Relaxed point defects in LiErW2O8 (P2/c)

Each is one defect in a periodic cell, named by the atoms that it adds and removes. Nearby atoms may have rearranged, and its site needn't be the most stable one. Unless it was free, the lattice is the bulk crystal's, which may come from another functional.

Li in place of one O atom (Er8Li9O63W16, charge +1), loosely relaxed in r2SCAN:
96
Lattice="0.6107 5.8453 9.8773 -0.6107 5.8453 -9.8773 -9.939 5.8453 0.0898" pbc="T T T"
O -7.317 9.611 -8.754
O -2.759 6.538 -8.725
O -10.213 11.091 -8.744
O -5.033 8.076 -8.466
Li -1.678 5.479 -7.453
Er -8.945 9.824 -7.345
O -3.386 8.052 -6.235
O -0.783 3.868 -6.121
O -2.914 5.269 -5.994
O -5.956 9.398 -5.927
O -8.059 11.054 -5.804
W -3.99 6.821 -5.105
W -8.99 12.708 -4.871
W -1.384 4.812 -4.715
W -6.515 10.573 -4.677
O -2.437 6.407 -3.975
O -4.936 5.141 -3.872
O -7.37 12.263 -3.859
O -4.724 7.823 -3.824
O -4.975 11.061 -3.798
O -9.652 7.888 -3.743
O -9.82 11.049 -3.669
O -9.86 13.743 -3.733
O -2.273 9.464 -3.57
O -2.184 3.686 -3.548
O -7.248 9.48 -3.478
Li -3.772 4.348 -2.438
Er -1.545 7.594 -2.351
Er -6.425 7.677 -2.401
Er -6.35 13.499 -2.37
Li -3.857 10.103 -2.349
Li -8.773 10.098 -2.24
O -0.572 9.448 -1.272
O -5.537 9.531 -1.266
O -0.595 3.677 -1.235
O -2.645 5.545 -1.15
O -7.689 5.382 -1.052
O -2.716 11.24 -1.087
O -8.089 8.052 -0.993
O -3.159 8.2 -1.012
O -7.671 11.244 -1.025
O -8.009 13.927 -0.973
O -5.269 6.544 -0.94
O -0.263 6.505 -0.949
O -5.264 12.356 -0.881
W -6.146 4.867 -0.178
W -1.237 10.667 -0.177
W -1.234 4.888 -0.106
W -6.183 10.68 -0.076
W -3.715 7.022 0.236
W -3.697 12.813 0.232
W -8.681 6.929 0.273
W -8.641 12.791 0.258
O -4.568 5.311 0.945
O -4.57 11.095 1
O -2.175 6.549 1.109
O -9.582 11.088 1.06
O -1.994 3.869 1.178
O -7.175 6.435 1.183
O -6.854 9.599 1.186
O -1.926 9.762 1.225
O -7.144 12.269 1.198
O -9.467 8.057 1.405
O -4.458 8.091 1.44
O -9.367 13.902 1.448
Li -1.306 2.337 2.221
Li -1.044 7.466 2.522
Er -3.762 4.141 2.583
Er -8.549 9.856 2.581
Er -3.713 9.911 2.63
Li -5.99 13.13 2.592
Li -6.073 7.437 2.661
O -7.896 7.922 3.648
O -2.721 8.037 3.675
O -7.675 13.819 3.696
O -0.346 3.617 3.814
O -4.837 6.205 3.811
O 0.087 6.293 3.814
O -4.791 11.967 3.76
O -5.386 9.332 3.929
O -2.468 5.187 3.997
O -7.437 11.016 4.037
W -3.382 6.833 4.81
W -8.369 12.665 4.861
W -0.915 4.713 5.124
W -5.896 10.528 5.184
O -1.792 6.433 5.908
O -6.744 12.249 5.943
O -4.077 7.881 6.079
O -9.321 11.043 6.108
O -6.651 9.456 6.383
Er -0.809 7.679 7.442
Li -8.231 10.094 7.549
O -4.85 9.568 8.532
O -2.474 8.07 8.836
O 0.313 6.434 8.914

Li in place of one O atom (Er8Li9O63W16, charge +3), loosely relaxed in r2SCAN:
96
Lattice="0.6107 5.8453 9.8773 -0.6107 5.8453 -9.8773 -9.939 5.8453 0.0898" pbc="T T T"
O -2.759 6.544 -8.742
O -7.329 9.629 -8.727
O -10.194 11.106 -8.735
O -5.076 8.048 -8.472
Li -1.768 5.395 -7.526
Er -8.972 9.774 -7.332
O -3.42 8.077 -6.274
O -0.866 4.13 -6.179
O -3.114 5.266 -5.983
O -6.016 9.372 -5.952
O -8.129 11.118 -5.684
W -4.132 6.953 -5.098
W -1.697 4.838 -4.75
W -6.473 10.549 -4.698
W -8.709 12.778 -4.643
O -2.502 6.495 -4.035
O -10.08 11.476 -4.027
O -4.921 10.977 -3.854
O -4.944 5.319 -3.834
O -9.775 7.896 -3.76
O -4.769 8.013 -3.823
O -7.149 12.446 -3.78
O -2.23 3.611 -3.609
O -2.228 9.408 -3.603
O -7.276 9.553 -3.462
O -9.54 13.894 -3.542
Li -3.874 4.57 -2.355
Er -1.454 7.609 -2.39
Er -6.431 7.677 -2.379
Li -3.857 9.973 -2.381
Er -6.061 13.687 -2.248
Li -8.728 9.751 -1.96
O -0.645 3.639 -1.287
O -0.51 9.437 -1.284
O -2.643 5.556 -1.202
O -5.535 9.477 -1.223
O -3.085 8.207 -1.065
O -2.666 11.234 -1.13
O -7.676 5.421 -1.035
O -0.23 6.464 -0.989
O -5.24 6.559 -0.967
O -8.108 8.08 -0.98
O -7.881 13.811 -0.972
O -7.734 11.082 -0.922
O -5.314 12.264 -0.835
W -1.195 10.662 -0.214
W -6.159 4.927 -0.117
W -1.252 4.859 -0.14
W -6.204 10.602 -0.023
W -3.672 7.017 0.155
W -8.627 12.737 0.233
W -8.678 6.942 0.298
W -3.729 12.761 0.263
O -4.569 5.35 0.955
O -2.157 6.515 1.049
O -4.563 11.066 1.043
O -2.042 3.835 1.113
O -9.646 11.058 1.057
O -7.15 6.452 1.194
O -1.892 9.768 1.195
O -6.802 9.511 1.284
O -7.197 12.158 1.26
O -4.447 8.048 1.38
O -9.337 13.887 1.41
O -9.43 8.061 1.458
Li -1.297 2.369 2.202
Er -3.783 4.114 2.534
Li -0.996 7.223 2.455
Er -3.698 9.756 2.535
Li -6.044 7.413 2.553
Er -8.545 9.942 2.585
Li -6.078 13.155 2.565
O -2.66 7.962 3.607
O -7.748 13.827 3.73
O -0.302 3.514 3.816
O -4.858 6.173 3.8
O 0.122 6.184 3.768
O -7.832 7.943 3.81
O -2.441 5.128 3.932
O -4.966 12.168 3.851
O -5.289 9.421 3.979
O -7.434 11.006 4.096
W -3.343 6.776 4.749
W -8.412 12.661 4.908
W -0.896 4.661 5.08
W -5.882 10.603 5.193
O -1.786 6.365 5.859
O -3.987 7.85 6.015
O -6.817 12.297 5.987
O -9.335 11.036 6.104
O -6.547 9.505 6.42
Er -0.9 7.564 7.472
Li -8.228 10.022 7.472
O -4.774 9.685 8.58
O -2.613 8.001 8.788
O 0.333 6.446 8.928

Li in place of one O atom (Er8Li9O63W16, charge -1), loosely relaxed in r2SCAN:
96
Lattice="0.6107 5.8453 9.8773 -0.6107 5.8453 -9.8773 -9.939 5.8453 0.0898" pbc="T T T"
O -10.251 11.019 -8.873
O -7.426 9.488 -8.741
O -5.005 8.014 -8.53
Li -1.983 7.744 -7.862
Er -9.095 9.924 -7.338
O -3.271 8.042 -6.246
O -3.052 5.322 -5.934
O -5.81 9.54 -5.908
O -8.018 10.987 -5.772
W -4.091 6.878 -5.073
Li -1.562 8.072 -5.148
W -1.352 4.987 -4.926
W -9.12 12.514 -4.919
W -6.486 10.618 -4.629
O -2.448 6.585 -4.025
O -5.019 5.322 -3.839
O -9.57 8.038 -3.779
O -4.689 8.008 -3.8
O -7.456 12.212 -3.77
O -9.806 13.9 -3.823
O -4.975 11.218 -3.725
O -2.08 3.81 -3.589
O -2.222 9.505 -3.641
O -7.176 9.455 -3.462
O -9.961 11.257 -3.505
Li -3.733 4.324 -2.598
Er -1.296 7.516 -2.4
Er -6.351 7.611 -2.421
Li -3.899 10.026 -2.447
Li -8.804 10.147 -2.35
Er -6.34 13.484 -2.43
O -0.562 9.448 -1.35
O -0.477 3.662 -1.211
O -5.502 9.445 -1.244
O -7.718 5.263 -1.078
O -8.043 7.934 -1.051
O -3.048 7.935 -1.061
O -2.811 11.084 -1.097
O -2.692 5.287 -1.047
O -8.013 13.756 -0.997
O -5.294 6.446 -0.896
O -7.736 11.072 -0.941
O -5.34 12.272 -0.904
O -0.303 6.434 -0.831
W -1.288 10.593 -0.191
W -6.211 4.763 -0.127
W -1.222 4.782 -0.056
W -6.213 10.559 -0.053
W -3.749 12.711 0.144
W -8.749 6.839 0.178
W -3.711 6.88 0.226
W -8.636 12.702 0.314
O -4.643 5.208 1.025
O -4.632 11.028 1.007
O -1.925 9.502 1.084
O -2.24 12.173 1.076
O -1.894 3.642 1.183
O -7.269 6.291 1.172
O -2.223 6.342 1.193
O -6.851 9.454 1.207
O -9.577 11.034 1.162
O -7.129 12.174 1.225
O -9.484 7.999 1.316
O -4.414 8.026 1.381
O -9.331 13.876 1.45
Li -6.163 7.305 2.544
Li -1.064 7.59 2.517
Er -3.542 9.92 2.539
Li -6.026 13.249 2.496
Er -3.589 4.042 2.557
Er -8.55 9.706 2.59
O -8.066 7.735 3.554
O -2.746 8.066 3.638
O -7.644 13.878 3.647
O -0.317 9.608 3.661
O -0.358 3.805 3.837
O -4.933 12.161 3.789
O -4.963 6.41 3.922
O 0.016 6.466 3.869
O -5.302 9.499 3.852
O -2.545 5.28 4.034
O -7.534 11.02 4.046
W -3.45 6.937 4.818
W -8.373 12.77 4.829
W -5.929 10.608 5.12
W -0.936 4.913 5.166
O -1.831 6.532 5.943
O -6.788 12.299 5.921
O -4.04 8.057 6.094
O -9.341 11.2 6.145
O -6.607 9.472 6.31
Er -0.777 7.891 7.336
Li -8.279 10.03 7.431
O -4.879 9.492 8.575
O -2.466 7.952 8.772
O 0.227 6.444 8.859

Li in place of one O atom (Er8Li9O63W16, charge +2, atomic moments summing to 0.8 μB), loosely relaxed in r2SCAN:
96
Lattice="0.6107 5.8453 9.8773 -0.6107 5.8453 -9.8773 -9.939 5.8453 0.0898" pbc="T T T"
O -2.753 6.513 -8.715
O -7.305 9.578 -8.735
O -10.209 11.076 -8.711
O -5.026 8.07 -8.475
Li -1.74 5.35 -7.459
Er -8.931 9.808 -7.326
O -3.396 8.064 -6.261
O -0.804 4.08 -6.126
O -3.021 5.246 -5.958
O -6.007 9.397 -5.972
O -8.104 11.11 -5.747
W -4.057 6.87 -5.128
W -8.811 12.831 -4.812
W -1.569 4.786 -4.65
W -6.5 10.563 -4.698
O -2.437 6.445 -4.019
O -4.936 5.21 -3.856
O -9.701 7.923 -3.752
O -4.74 7.889 -3.84
O -4.948 11 -3.841
O -9.984 11.236 -3.766
O -7.276 12.311 -3.824
O -9.773 13.84 -3.709
O -2.232 3.547 -3.591
O -2.261 9.448 -3.591
O -7.274 9.512 -3.487
Li -3.838 4.338 -2.368
Er -1.491 7.609 -2.376
Er -6.42 7.706 -2.389
Li -3.843 10.081 -2.37
Li -8.823 10.116 -2.256
Er -6.284 13.57 -2.313
O -0.603 3.659 -1.282
O -0.545 9.434 -1.264
O -5.527 9.53 -1.267
O -2.652 5.524 -1.188
O -2.667 11.245 -1.11
O -7.699 5.349 -1.007
O -0.255 6.485 -0.969
O -8.067 8.027 -0.951
O -3.135 8.185 -1.048
O -7.686 11.209 -1.006
O -7.996 13.902 -0.962
O -5.281 6.539 -0.943
O -5.259 12.339 -0.872
W -1.212 10.65 -0.17
W -6.152 4.861 -0.145
W -1.242 4.864 -0.142
W -6.187 10.669 -0.074
W -3.708 7.008 0.189
W -3.688 12.797 0.24
W -8.661 6.914 0.316
W -8.653 12.777 0.262
O -4.563 5.308 0.939
O -9.607 11.077 1.046
O -4.563 11.089 1.003
O -1.999 3.845 1.139
O -2.176 6.519 1.066
O -7.155 6.394 1.221
O -6.824 9.582 1.203
O -1.923 9.741 1.22
O -7.167 12.238 1.216
O -4.454 8.064 1.408
O -9.425 8.045 1.464
O -9.371 13.895 1.454
Li -1.288 2.329 2.183
Li -1.054 7.343 2.48
Er -3.757 4.134 2.56
Li -6.037 7.426 2.603
Er -3.731 9.844 2.582
Er -8.531 9.918 2.572
Li -6.028 13.18 2.564
O -7.748 8.02 3.697
O -2.705 8.01 3.653
O -7.707 13.828 3.716
O -0.303 3.585 3.819
O -4.845 6.191 3.804
O 0.101 6.258 3.804
O -4.877 12.066 3.789
O -2.447 5.17 3.965
O -5.345 9.383 3.961
O -7.44 11.027 4.076
W -3.374 6.815 4.793
W -8.388 12.675 4.89
W -0.908 4.697 5.101
W -5.895 10.566 5.202
O -1.809 6.402 5.893
O -6.777 12.277 5.979
O -4.072 7.856 6.06
O -9.351 11.082 6.135
O -6.627 9.48 6.403
Er -0.807 7.554 7.47
Li -8.228 10.097 7.542
O -4.822 9.587 8.551
O -2.473 8.049 8.83
O 0.346 6.418 8.955

Li in place of one W atom (Er8Li9O64W15, charge -5), loosely relaxed in r2SCAN:
96
Lattice="0.6107 5.8453 9.8773 -0.6107 5.8453 -9.8773 -9.939 5.8453 0.0898" pbc="T T T"
O -4.941 7.974 -8.551
Li -1.32 6.844 -7.713
Er -8.887 10.072 -7.457
O -0.729 3.81 -6.085
O -3.423 8.073 -6.124
O -5.888 9.639 -5.98
O -0.526 6.444 -5.936
O -3.057 5.216 -5.838
O -8.07 11.116 -5.696
W -4.065 6.873 -4.984
W -8.97 12.77 -4.885
W -1.449 4.8 -4.791
W -6.445 10.712 -4.634
O -9.622 8.041 -4.124
O -2.453 6.482 -3.936
O -5 5.251 -3.842
O -7.324 12.389 -3.81
O -4.817 7.889 -3.734
O -9.926 11.179 -3.674
O -4.909 11.156 -3.738
O -2.125 3.647 -3.622
O -9.665 13.858 -3.632
O -7.153 9.539 -3.519
O -2.271 9.576 -3.489
Er -0.822 1.909 -2.364
Li -3.868 4.392 -2.39
Er -1.484 7.678 -2.396
Er -6.756 7.582 -2.277
Er -6.234 13.745 -2.322
Li -3.917 9.92 -2.237
Li -8.76 9.971 -2.237
O -8.637 8.044 -1.648
O -0.632 3.868 -1.345
O -0.548 9.394 -1.264
O -5.647 9.468 -1.263
O -7.586 5.36 -1.185
O -2.733 5.526 -1.155
O -3.197 8.112 -1.081
O -8.035 13.868 -1.096
O -7.798 11.178 -1.023
O -0.329 6.587 -0.948
O -2.956 10.944 -0.863
O -5.299 12.317 -0.937
O -5.365 6.591 -0.827
W -1.278 4.954 -0.116
W -6.313 10.615 -0.07
W -1.232 10.555 -0.068
W -6.292 4.892 -0.002
Li -8.975 6.984 0.099
W -3.678 12.626 0.112
W -3.778 6.988 0.214
W -8.669 12.815 0.212
O -4.502 5.23 0.971
O -9.619 11.166 1.043
O -6.819 15.131 0.972
O -1.954 3.836 1.092
O -2.206 6.509 1.097
O -6.995 9.487 1.114
O -4.819 11.057 1.064
O -7.172 12.248 1.117
O -1.97 9.336 1.175
O -9.813 16.78 1.242
O -2.372 11.973 1.297
O -7.034 5.913 1.415
O -4.498 8.067 1.431
O -9.34 13.961 1.382
O -9.546 8.035 1.479
Li -1.169 7.813 2.235
Er -8.805 9.569 2.415
Li -5.976 13.208 2.356
Er -3.582 3.967 2.515
Er -3.529 10.016 2.457
Li -6.13 7.264 2.552
O -7.582 13.851 3.448
O 0.064 6.312 3.72
O -2.675 8.107 3.652
O -7.655 8.03 3.792
O -4.874 12.142 3.811
O -4.873 6.441 3.947
O -5.204 9.492 3.861
O -7.46 10.989 3.932
O -0.315 3.696 3.997
O -2.509 5.237 4.035
W -8.329 12.722 4.604
W -3.328 6.955 4.833
W -5.905 10.617 5.06
W -0.924 4.852 5.2
O -6.788 12.332 5.809
O -1.729 6.576 5.915
O -3.994 8.027 6.106
O -9.327 11.22 6.156
O -6.621 9.531 6.288
Li -8.277 10.17 7.556
O -4.767 9.623 8.623
O -2.223 7.817 8.834
O 0.001 6.216 8.91

Li in place of one W atom (Er8Li9O64W15, charge -4, atomic moments summing to 0.8 μB), loosely relaxed in r2SCAN:
96
Lattice="0.6107 5.8453 9.8773 -0.6107 5.8453 -9.8773 -9.939 5.8453 0.0898" pbc="T T T"
O -4.938 7.989 -8.556
Li -1.359 6.747 -7.694
Er -8.907 10.072 -7.464
O -0.731 3.806 -6.07
O -3.424 8.089 -6.112
O -0.538 6.443 -5.954
O -5.865 9.658 -5.994
O -3.054 5.223 -5.835
O -8.068 11.134 -5.724
W -4.06 6.887 -4.976
W -8.972 12.785 -4.919
W -1.454 4.805 -4.786
W -6.448 10.718 -4.655
O -9.633 8.032 -4.113
O -2.456 6.49 -3.923
O -4.978 5.235 -3.828
O -7.338 12.409 -3.844
O -4.831 7.885 -3.724
O -9.928 11.219 -3.683
O -4.925 11.174 -3.741
O -9.644 13.889 -3.671
O -2.114 3.654 -3.608
O -7.162 9.545 -3.542
O -2.273 9.575 -3.496
Er -0.839 1.904 -2.358
Li -3.873 4.339 -2.391
Er -1.441 7.696 -2.423
Er -6.761 7.584 -2.274
Li -3.932 9.93 -2.252
Li -8.764 9.986 -2.259
Er -6.243 13.718 -2.336
O -8.64 8.044 -1.621
O -0.632 3.863 -1.335
O -0.533 9.416 -1.274
O -7.587 5.372 -1.21
O -5.656 9.46 -1.248
O -2.776 5.451 -1.114
O -3.157 8.065 -1.083
O -8.041 13.868 -1.093
O -7.795 11.19 -1.028
O -0.355 6.577 -0.932
O -2.954 10.937 -0.869
O -5.316 12.31 -0.926
O -5.367 6.591 -0.826
W -1.296 4.945 -0.113
W -6.324 10.61 -0.064
W -1.249 10.551 -0.075
W -6.3 4.891 -0.013
Li -8.873 6.864 0.025
W -3.7 12.628 0.119
W -3.784 6.974 0.212
W -8.676 12.815 0.21
O -4.539 5.225 0.984
O -9.61 11.148 1.039
O -6.824 15.148 0.983
O -1.847 3.767 1.131
O -2.227 6.457 1.121
O -7.04 9.504 1.132
O -4.828 11.054 1.067
O -7.192 12.243 1.137
O -1.966 9.329 1.168
O -2.394 11.969 1.3
O -9.844 16.802 1.267
O -7.113 5.954 1.368
O -4.494 8.074 1.415
O -9.344 13.959 1.383
O -9.451 7.995 1.521
Li -1.169 7.806 2.251
Li -5.973 13.211 2.366
Er -3.55 3.983 2.501
Li -6.136 7.27 2.524
Er -8.736 9.822 2.545
Er -3.526 10.011 2.458
O -7.576 13.861 3.471
O 0.112 6.278 3.685
O -7.711 8.053 3.719
O -2.669 8.112 3.655
O -4.869 12.146 3.827
O -4.874 6.464 3.942
O -5.204 9.491 3.861
O -7.436 10.995 3.93
O -0.338 3.69 3.971
O -2.506 5.248 4.034
W -8.315 12.73 4.624
W -3.331 6.962 4.832
W -5.869 10.614 5.081
W -0.929 4.851 5.198
O -6.783 12.317 5.813
O -1.717 6.57 5.91
O -3.981 8.033 6.116
O -9.322 11.207 6.137
O -6.61 9.521 6.284
Li -8.259 10.169 7.542
O -4.795 9.614 8.62
O -2.239 7.809 8.832
O -0.005 6.246 8.955

Er in place of one O atom (Er9Li8O63W16, charge +1, atomic moments summing to 1.9 μB), loosely relaxed in r2SCAN:
96
Lattice="0.6107 5.8453 9.8773 -0.6107 5.8453 -9.8773 -9.939 5.8453 0.0898" pbc="T T T"
O -10.175 11.054 -8.847
O -7.399 9.609 -8.746
O -5.071 8.031 -8.525
Er -9.063 9.864 -7.349
O -3.537 8.053 -6.173
O -2.934 5.291 -5.944
O -5.872 9.404 -5.913
O -7.96 10.952 -5.824
Er -1.485 7.803 -5.638
W -4.193 6.71 -4.958
W -1.415 4.754 -4.838
W -9.03 12.323 -4.834
W -6.432 10.516 -4.625
O -2.399 6.494 -3.988
O -2.158 9.401 -3.838
O -4.889 11.048 -3.795
O -7.352 12.145 -3.767
O -9.939 13.636 -3.76
O -4.716 7.837 -3.664
O -9.52 8.007 -3.703
O -9.833 10.915 -3.624
O -2.181 3.727 -3.503
O -7.177 9.403 -3.459
Li -3.775 4.318 -2.453
Er -6.455 7.567 -2.36
Er -6.41 13.505 -2.374
Er -1.479 7.577 -2.295
Li -3.903 9.995 -2.333
Li -8.755 9.97 -2.237
O -5.552 9.469 -1.283
O -0.593 9.492 -1.269
O -2.614 5.562 -1.15
O -0.588 3.658 -1.149
O -7.632 5.426 -1.078
O -2.767 11.15 -1.071
O -8.119 8.052 -1.01
O -3.152 8.194 -0.995
O -7.71 11.188 -0.987
O -5.24 6.518 -0.894
O -0.225 6.503 -0.902
O -5.294 12.301 -0.944
O -7.998 13.909 -0.923
W -6.123 4.84 -0.128
W -1.214 4.943 -0.082
W -6.196 10.616 -0.103
W -1.29 10.645 -0.096
W -8.674 6.885 0.243
W -3.7 7.018 0.247
W -3.755 12.737 0.184
W -8.605 12.768 0.317
Li -1.278 2.191 0.483
O -4.568 5.276 0.999
O -4.607 11.04 0.966
O -2.157 6.531 1.128
O -9.558 11.081 1.119
O -2.225 12.283 1.115
O -1.965 3.85 1.153
O -7.183 6.435 1.209
O -6.829 9.502 1.153
O -1.961 9.63 1.212
O -7.109 12.218 1.222
O -9.491 8.043 1.346
O -4.44 8.078 1.456
O -9.349 13.884 1.485
Li -5.959 7.338 2.541
Er -8.488 9.752 2.511
Er -3.653 4.01 2.586
Li -1.073 7.677 2.567
Er -3.699 9.977 2.634
Li -5.96 13.158 2.58
O -0.313 3.963 3.734
O -8.455 7.707 3.68
O -2.789 8.105 3.7
O -4.89 11.862 3.717
O -7.613 13.851 3.67
O -0.235 9.473 3.773
O -4.945 6.299 3.886
O 0.018 6.515 3.941
O -5.503 9.289 3.85
O -2.512 5.311 3.987
O -7.578 10.996 4.066
W -3.481 6.898 4.805
W -8.334 12.769 4.867
W -5.997 10.483 5.118
W -0.928 4.992 5.152
O -6.753 12.235 5.91
O -1.867 6.505 5.967
O -4.426 10.953 6.004
O -4.13 7.931 6.113
O -9.379 11.211 6.226
O -6.73 9.431 6.355
Er -0.75 7.775 7.366
Li -8.266 10.104 7.588
O -4.838 9.54 8.579
O -2.369 8.01 8.876
O 0.215 6.533 8.974

Er in place of one O atom (Er9Li8O63W16, charge +3), loosely relaxed in r2SCAN:
96
Lattice="0.6107 5.8453 9.8773 -0.6107 5.8453 -9.8773 -9.939 5.8453 0.0898" pbc="T T T"
O -2.789 6.572 -8.689
O -7.4 9.667 -8.74
O -10.232 11.191 -8.666
O -5.082 8.042 -8.469
Er -9.039 9.809 -7.303
Er -1.58 7.201 -6.94
O -3.477 8.008 -6.153
O -2.756 5.397 -6.037
O -5.974 9.359 -5.949
O -8.077 11.035 -5.781
W -4.062 6.781 -4.931
W -8.963 12.666 -4.791
W -1.373 4.768 -4.705
W -6.512 10.518 -4.686
O -4.891 5.143 -3.855
O -2.454 6.443 -3.934
O -4.958 10.977 -3.828
O -7.322 12.254 -3.848
O -4.802 7.855 -3.744
O -9.834 13.717 -3.669
O -9.823 11.044 -3.65
O -2.252 3.703 -3.541
O -2.308 9.441 -3.541
O -7.281 9.459 -3.48
Li -3.785 4.378 -2.375
Er -6.329 13.519 -2.369
Er -1.561 7.645 -2.288
Er -6.526 7.665 -2.349
Li -3.919 10.082 -2.288
Li -8.775 10.103 -2.176
O -0.684 3.678 -1.188
O -2.656 5.634 -1.186
O -5.622 9.499 -1.182
O -0.561 9.535 -1.212
O -7.714 5.486 -1.023
O -0.253 6.542 -0.956
O -8.159 8.15 -0.955
O -3.187 8.261 -0.974
O -7.713 11.234 -0.958
O -2.752 11.233 -0.985
O -7.987 13.95 -0.969
O -0.38 0.725 -0.887
O -5.293 6.583 -0.911
O -5.294 12.326 -0.877
W -6.153 4.891 -0.138
W -1.269 4.992 -0.112
W -1.249 10.696 -0.065
W -6.253 10.637 0.024
Li -1.295 2.329 0.217
W -3.758 7.075 0.247
W -3.797 12.763 0.216
W -8.652 6.946 0.265
W -8.622 12.815 0.259
O -4.59 5.311 0.953
O -1.995 3.875 1.139
O -2.213 6.546 1.107
O -9.621 11.138 1.057
O -4.615 11.062 1.051
O -7.171 6.524 1.205
O -1.93 9.685 1.231
O -7.143 12.283 1.224
O -6.977 9.581 1.265
O -9.57 8.063 1.426
O -9.379 13.909 1.449
O -4.469 8.132 1.471
Li -1.044 7.38 2.51
Er -3.746 4.09 2.564
Er -8.692 9.963 2.636
Li -5.981 13.117 2.643
Li -6.071 7.525 2.692
Er -3.604 9.939 2.661
O 0.194 6.042 3.738
O -8.03 7.907 3.702
O -2.702 8.007 3.695
O -7.698 13.76 3.702
O -0.447 3.4 3.844
O -4.848 6.19 3.814
O -4.756 11.891 3.802
O -0.147 9.535 3.911
O -2.447 5.148 3.963
O -5.298 9.253 3.963
O -7.353 10.945 4.025
W -3.384 6.776 4.786
W -8.328 12.578 4.86
W -0.929 4.644 5.141
W -5.854 10.47 5.154
O -1.756 6.344 5.874
O -6.738 12.214 5.934
O -4.002 7.793 6.125
O -9.313 10.921 6.088
O -9.083 13.62 6.1
O -6.619 9.441 6.383
Er -0.874 7.663 7.338
Li -8.219 10.068 7.595
O -4.867 9.594 8.568
O -2.427 8.042 8.907

Er in place of one O atom (Er9Li8O63W16, charge +5), loosely relaxed in r2SCAN:
96
Lattice="0.6107 5.8453 9.8773 -0.6107 5.8453 -9.8773 -9.939 5.8453 0.0898" pbc="T T T"
O -7.341 9.441 -8.673
O -10.216 11.076 -8.74
O -5.026 8.025 -8.504
Er -9.03 9.859 -7.374
O -3.325 7.932 -6.276
O -9.132 13.045 -6.087
O -5.714 9.295 -5.907
Er -1.229 7.98 -5.754
O -8.023 10.828 -5.616
W -4.182 6.812 -5.109
W -1.767 4.615 -4.765
W -6.325 10.431 -4.705
W -8.824 12.27 -4.488
O -2.242 6.504 -4.236
O -1.946 9.356 -4.023
O -10.038 11 -3.87
O -5.049 5.322 -3.813
O -4.541 7.904 -3.753
O -4.849 11.048 -3.825
O -9.598 8.199 -3.684
O -7.201 12.296 -3.715
O -9.78 13.593 -3.696
O -2.361 3.483 -3.571
O -7.096 9.432 -3.462
Li -3.921 4.411 -2.358
Er -6.268 7.622 -2.36
Er -1.593 7.7 -2.322
Li -3.955 10.282 -2.255
Er -6.208 13.665 -2.28
Li -8.693 9.601 -2.067
O -0.599 3.646 -1.303
O -2.677 5.551 -1.275
O -5.505 9.503 -1.315
O -0.578 9.498 -1.269
O -2.701 11.162 -1.051
O -0.296 6.544 -1.023
O -7.999 7.938 -0.98
O -3.223 8.166 -0.999
O -7.756 11.106 -0.986
O -7.95 13.843 -0.978
O -7.713 5.278 -0.924
O -5.301 6.444 -0.862
O -5.293 12.276 -0.913
O -0.351 0.711 -0.769
W -1.272 4.9 -0.233
W -6.211 10.603 -0.125
W -6.182 4.776 -0.04
W -1.252 10.615 -0.039
W -3.753 6.954 0.222
W -3.726 12.704 0.224
W -8.699 12.765 0.214
W -8.633 6.889 0.336
Li -1.206 2.115 0.575
O -1.965 3.792 1.016
O -4.602 5.248 1.038
O -9.695 11.129 0.995
O -4.656 11.058 1.016
O -2.207 6.44 1.056
O -6.759 9.423 1.127
O -1.935 9.524 1.196
O -2.224 12.215 1.179
O -7.196 6.257 1.319
O -7.304 12.062 1.288
O -9.34 8.114 1.45
O -9.352 13.912 1.406
O -4.504 7.975 1.46
Er -8.337 10.215 2.345
Li -1.141 7.565 2.388
Li -6.105 13.328 2.415
Er -3.584 4.017 2.464
Li -6.023 7.248 2.491
Er -3.739 9.781 2.486
O -2.779 8.002 3.62
O -0.094 4.077 3.667
O -7.631 13.934 3.72
O -0.32 9.704 3.757
O -5.051 12.275 3.849
O -2.471 5.263 3.939
O -5.009 6.228 3.893
O -5.471 9.551 3.903
O 0.027 6.6 3.95
O -2.688 10.927 4.07
O -7.597 11.124 4.185
W -3.508 6.868 4.775
W -8.355 12.908 4.957
W -0.881 5.084 5.053
W -6.031 10.628 5.222
O -1.944 6.47 5.94
O -4.146 7.991 5.991
O -6.833 12.351 6.048
O -9.505 11.434 6.341
O -6.712 9.499 6.401
Er -0.722 7.525 7.423
Li -8.287 10.207 7.63
O -4.783 9.571 8.629
O -2.365 7.945 8.876
